Relaxed crystal structures

Zn26SnO27 (F-43m), relaxed in HSE06:
{"group": "F-43m", "cell": {"a": 13.792}, "sites": [["Zn", "16e", 0.3333, 0.3333, 0.3333], ["Zn", "16e", 0.6667, 0.6667, 0.6667], ["Zn", "24f", 0.3336, 0, 0], ["Zn", "48h", 0.1692, 0.1692, 0.0013], ["Sn", "4a", 0, 0, 0], ["O", "4c", 0.25, 0.25, 0.25], ["O", "16e", 0.5834, 0.5834, 0.5834], ["O", "16e", 0.9107, 0.9107, 0.9107], ["O", "24g", 0.5838, 0.25, 0.25], ["O", "48h", 0.0835, 0.0835, 0.2505]]}

PbZn26O27 (F-43m), relaxed in HSE06:
{"group": "F-43m", "cell": {"a": 13.812}, "sites": [["Pb", "4a", 0, 0, 0], ["Zn", "16e", 0.3333, 0.3333, 0.3333], ["Zn", "16e", 0.6671, 0.6671, 0.6671], ["Zn", "24f", 0.3335, 0, 0], ["Zn", "48h", 0.1697, 0.1697, 0.0005], ["O", "4c", 0.25, 0.25, 0.25], ["O", "16e", 0.5834, 0.5834, 0.5834], ["O", "16e", 0.9048, 0.9048, 0.9048], ["O", "24g", 0.5842, 0.25, 0.25], ["O", "48h", 0.0836, 0.0836, 0.2502]]}

Zn27O26Se (F-43m), relaxed in HSE06:
{"group": "F-43m", "cell": {"a": 13.831}, "sites": [["Zn", "4a", 0, 0, 0], ["Zn", "16e", 0.3465, 0.3465, 0.3465], ["Zn", "16e", 0.6669, 0.6669, 0.6669], ["Zn", "24f", 0.3343, 0, 0], ["Zn", "48h", 0.1665, 0.1665, 0.9999], ["O", "16e", 0.5833, 0.5833, 0.5833], ["O", "16e", 0.9167, 0.9167, 0.9167], ["O", "24g", 0.5832, 0.25, 0.25], ["O", "48h", 0.0798, 0.0798, 0.2494], ["Se", "4c", 0.25, 0.25, 0.25]]}

HgZn26O27 (F-43m), relaxed in HSE06:
{"group": "F-43m", "cell": {"a": 13.779}, "sites": [["Hg", "4a", 0, 0, 0], ["Zn", "16e", 0.3333, 0.3333, 0.3333], ["Zn", "16e", 0.6669, 0.6669, 0.6669], ["Zn", "24f", 0.3334, 0, 0], ["Zn", "48h", 0.1688, 0.1688, 0.0007], ["O", "4c", 0.25, 0.25, 0.25], ["O", "16e", 0.5834, 0.5834, 0.5834], ["O", "16e", 0.9076, 0.9076, 0.9076], ["O", "24g", 0.584, 0.25, 0.25], ["O", "48h", 0.0835, 0.0835, 0.2502]]}

Zn27O26S (F-43m), relaxed in HSE06:
{"group": "F-43m", "cell": {"a": 13.802}, "sites": [["Zn", "4a", 0, 0, 0], ["Zn", "16e", 0.3434, 0.3434, 0.3434], ["Zn", "16e", 0.6668, 0.6668, 0.6668], ["Zn", "24f", 0.3341, 0, 0], ["Zn", "48h", 0.1665, 0.1665, 0.9999], ["O", "16e", 0.5833, 0.5833, 0.5833], ["O", "16e", 0.9167, 0.9167, 0.9167], ["O", "24g", 0.5832, 0.25, 0.25], ["O", "48h", 0.0806, 0.0806, 0.2495], ["S", "4c", 0.25, 0.25, 0.25]]}

CdZn26O27 (F-43m), relaxed in HSE06:
{"group": "F-43m", "cell": {"a": 13.764}, "sites": [["Cd", "4a", 0, 0, 0], ["Zn", "16e", 0.3333, 0.3333, 0.3333], ["Zn", "16e", 0.6668, 0.6668, 0.6668], ["Zn", "24f", 0.3333, 0, 0], ["Zn", "48h", 0.1684, 0.1684, 0.0002], ["O", "4c", 0.25, 0.25, 0.25], ["O", "16e", 0.5834, 0.5834, 0.5834], ["O", "16e", 0.9098, 0.9098, 0.9098], ["O", "24g", 0.584, 0.25, 0.25], ["O", "48h", 0.0834, 0.0834, 0.2501]]}

Zn26BeO27 (F-43m), relaxed in HSE06:
{"group": "F-43m", "cell": {"a": 13.622}, "sites": [["Zn", "16e", 0.3334, 0.3334, 0.3334], ["Zn", "16e", 0.6666, 0.6666, 0.6666], ["Zn", "24f", 0.3334, 0, 0], ["Zn", "48h", 0.1635, 0.1635, 0.9996], ["Be", "4a", 0, 0, 0], ["O", "4c", 0.25, 0.25, 0.25], ["O", "16e", 0.5833, 0.5833, 0.5833], ["O", "16e", 0.9273, 0.9273, 0.9273], ["O", "24g", 0.5821, 0.25, 0.25], ["O", "48h", 0.0831, 0.0831, 0.2497]]}

MgZn26O27 (F-43m), relaxed in HSE06:
{"group": "F-43m", "cell": {"a": 13.708}, "sites": [["Mg", "4a", 0, 0, 0], ["Zn", "16e", 0.3333, 0.3333, 0.3333], ["Zn", "16e", 0.6666, 0.6666, 0.6666], ["Zn", "24f", 0.3333, 0, 0], ["Zn", "48h", 0.1666, 0.1666, 0.9996], ["O", "4c", 0.25, 0.25, 0.25], ["O", "16e", 0.5833, 0.5833, 0.5833], ["O", "16e", 0.9172, 0.9172, 0.9172], ["O", "24g", 0.5834, 0.25, 0.25], ["O", "48h", 0.0833, 0.0833, 0.2499]]}
